Relaxed structures: Immm LiC(011) on Fm-3m BaTe(100)

4 cells of LiC(011) on 2 of BaTe(100), with [01-1] along [001]; the film is strained by −2.0% and −2.2% in the plane and +2.6% along its normal. The learned potential PET-MAD placed the film on the substrate, for up to three pairs of terminations. DFT then relaxed up to 6 Å on each side of the interface, with the rest of the substrate held and the rest of the film rigid, and the same atoms of each slab alone.

The interface (12 Ba, 48 C, 48 Li and 12 Te atoms), relaxed in r2SCAN+rVV10:
120
Lattice="4.9642 4.9642 0 -4.9642 4.9642 0 0 0 53.76" pbc="T T F"
Te 0.005 0.005 6.735
Te 0.005 4.969 6.735
Ba -2.476 2.485 6.814
Ba -2.476 7.449 6.814
Ba 0.006 0.006 10.216
Te -2.478 2.489 10.236
Te 2.486 2.489 10.236
Ba 0.006 4.97 10.216
Te 0 0 13.738
Ba -2.482 2.482 13.738
Ba 2.482 2.482 13.738
Te 0 4.964 13.738
Ba 0 0 17.248
Te -2.482 2.482 17.248
Te 2.482 2.482 17.248
Ba 0 4.964 17.248
Ba -2.482 2.483 20.741
Te 0 4.965 20.719
Ba 2.477 2.478 20.794
Te 4.958 4.959 20.8
Te -2.472 2.494 24.159
Ba -0.014 4.952 24.184
Te 2.475 2.478 24.4
Ba 4.915 4.917 24.379
Li -1.736 3.229 26.861
Li 2.204 4.389 27.053
Li -0.578 7.171 27.054
C -0.131 4.836 27.22
Li 0.922 0.924 27.335
C 3.657 5.931 27.405
C 0.965 8.623 27.405
C 2.246 2.248 27.956
C 0.388 5.354 28.237
C -0.897 1.675 28.355
C -3.29 4.069 28.354
C 2.997 3 28.599
Li 0.56 3.192 28.926
Li -1.775 5.526 28.926
Li 1.885 6.851 28.852
Li 4.416 4.418 28.96
Li -0.708 1.817 30.59
Li -3.148 4.257 30.59
Li 0.563 5.527 30.568
Li 3.065 3.065 30.697
C 0.778 3.323 31.103
C 4.569 4.57 31.068
C -1.642 5.745 31.101
C 2.051 7.016 31.098
C -2.357 2.6 32.076
C 1.367 3.841 32.076
C -4.839 5.082 32.076
C -1.115 6.323 32.076
Li 1.633 1.67 32.536
Li -0.849 4.152 32.536
Li 2.874 5.393 32.536
Li 0.392 7.875 32.536
Li 0.304 0.343 34.244
Li -2.178 2.825 34.244
Li 1.545 4.066 34.244
Li -0.937 6.548 34.244
C 1.818 1.893 34.709
C -0.664 4.375 34.709
C 3.059 5.616 34.709
C 0.577 8.098 34.709
C -0.127 4.829 35.741
C 3.596 6.07 35.741
C -2.609 7.311 35.741
C 1.114 8.553 35.741
Li 0.139 2.659 36.201
Li 3.862 3.9 36.201
Li -2.343 5.141 36.201
Li 1.38 6.382 36.201
Li -1.19 1.331 37.909
Li 2.533 2.572 37.909
Li -3.672 3.813 37.909
Li 0.051 5.054 37.909
C 0.324 2.881 38.373
C 4.048 4.123 38.373
C -2.158 5.364 38.373
C 1.566 6.605 38.373
C 0.862 3.336 39.405
C -1.62 5.818 39.405
C 2.103 7.059 39.405
C -0.379 9.541 39.405
Li 1.128 1.165 39.865
Li -1.354 3.647 39.865
Li 2.369 4.888 39.865
Li -0.113 7.37 39.865
Li 1.04 3.561 41.573
Li 4.763 4.802 41.573
Li -1.442 6.043 41.573
Li 2.281 7.284 41.573
C 1.313 1.388 42.037
C -1.169 3.87 42.037
C 2.554 5.111 42.037
C 0.072 7.593 42.037
C 1.867 1.934 43.011
C -0.615 4.417 43.011
C 3.108 5.657 43.011
C 0.626 8.14 43.011
Li -0.358 2.196 43.503
Li 3.365 3.437 43.503
Li -2.841 4.678 43.503
Li 0.883 5.919 43.503
Li 2.042 2.098 45.2
Li -0.44 4.58 45.2
Li 3.283 5.821 45.2
Li 0.801 8.303 45.2
C -0.188 2.353 45.698
C 3.535 3.594 45.698
C -2.67 4.835 45.698
C 1.053 6.076 45.698
C 0.404 2.944 46.623
C 4.127 4.185 46.623
C -2.078 5.426 46.623
C 1.645 6.667 46.623
Li 0.624 0.685 47.025
Li -1.858 3.167 47.025
Li 1.865 4.408 47.025
Li -0.617 6.89 47.025

The strained slab of Immm LiC(011) alone (48 C and 48 Li atoms), relaxed in r2SCAN+rVV10:
96
Lattice="4.9642 4.9642 0 -4.9642 4.9642 0 0 0 33.6" pbc="T T F"
Li 0.832 0.836 6.832
Li -1.65 3.318 6.832
Li 2.073 4.559 6.832
Li -0.409 7.042 6.832
C 2.291 2.295 7.244
C -0.191 4.777 7.245
C 3.532 6.019 7.245
C 1.05 8.501 7.244
C -0.834 1.652 8.165
C 2.889 2.893 8.165
C -3.316 4.134 8.165
C 0.407 5.376 8.165
Li 0.648 3.134 8.666
Li 4.371 4.375 8.666
Li -1.835 5.616 8.666
Li 1.889 6.857 8.666
Li -0.671 1.81 10.357
Li -3.153 4.292 10.357
Li 0.57 5.533 10.357
Li -1.912 8.015 10.357
C 0.823 3.305 10.845
C 4.546 4.546 10.845
C -1.659 5.787 10.845
C 2.064 7.028 10.845
C -2.346 2.607 11.824
C 1.377 3.848 11.824
C -4.828 5.089 11.824
C -1.105 6.33 11.824
Li 1.643 1.677 12.284
Li -0.839 4.159 12.284
Li 2.884 5.4 12.284
Li 0.402 7.882 12.284
Li 0.314 0.349 13.992
Li -2.168 2.832 13.992
Li 1.555 4.073 13.992
Li -0.927 6.555 13.992
C 1.829 1.9 14.456
C -0.654 4.382 14.456
C 3.07 5.623 14.456
C 0.588 8.105 14.456
C -0.116 4.836 15.488
C 3.607 6.077 15.488
C -2.598 7.318 15.488
C 1.125 8.559 15.488
Li 0.15 2.665 15.948
Li 3.873 3.906 15.948
Li -2.332 5.147 15.948
Li 1.391 6.388 15.948
Li -1.179 1.338 17.656
Li 2.544 2.579 17.656
Li -3.661 3.82 17.656
Li 0.062 5.061 17.656
C 0.335 2.888 18.12
C 4.058 4.129 18.12
C -2.147 5.37 18.12
C 1.576 6.612 18.12
C 0.872 3.343 19.152
C -1.61 5.825 19.152
C 2.113 7.066 19.152
C -0.369 9.548 19.152
Li 1.138 1.172 19.613
Li -1.344 3.654 19.613
Li 2.38 4.895 19.613
Li -0.103 7.377 19.613
Li 1.05 3.568 21.32
Li 4.774 4.809 21.32
Li -1.432 6.05 21.32
Li 2.292 7.291 21.32
C 1.324 1.395 21.785
C -1.158 3.877 21.785
C 2.565 5.118 21.785
C 0.083 7.6 21.785
C 1.878 1.941 22.759
C -0.605 4.423 22.759
C 3.119 5.664 22.759
C 0.636 8.146 22.759
Li -0.348 2.202 23.251
Li 3.375 3.443 23.251
Li -2.83 4.684 23.251
Li 0.893 5.926 23.251
Li 2.053 2.105 24.948
Li -0.429 4.587 24.948
Li 3.294 5.828 24.948
Li 0.812 8.31 24.948
C -0.178 2.36 25.446
C 3.545 3.601 25.446
C -2.66 4.842 25.446
C 1.063 6.083 25.446
C 0.414 2.951 26.371
C 4.138 4.192 26.371
C -2.068 5.433 26.371
C 1.655 6.674 26.371
Li 0.635 0.692 26.773
Li -1.847 3.174 26.773
Li 1.876 4.415 26.773
Li -0.606 6.897 26.773
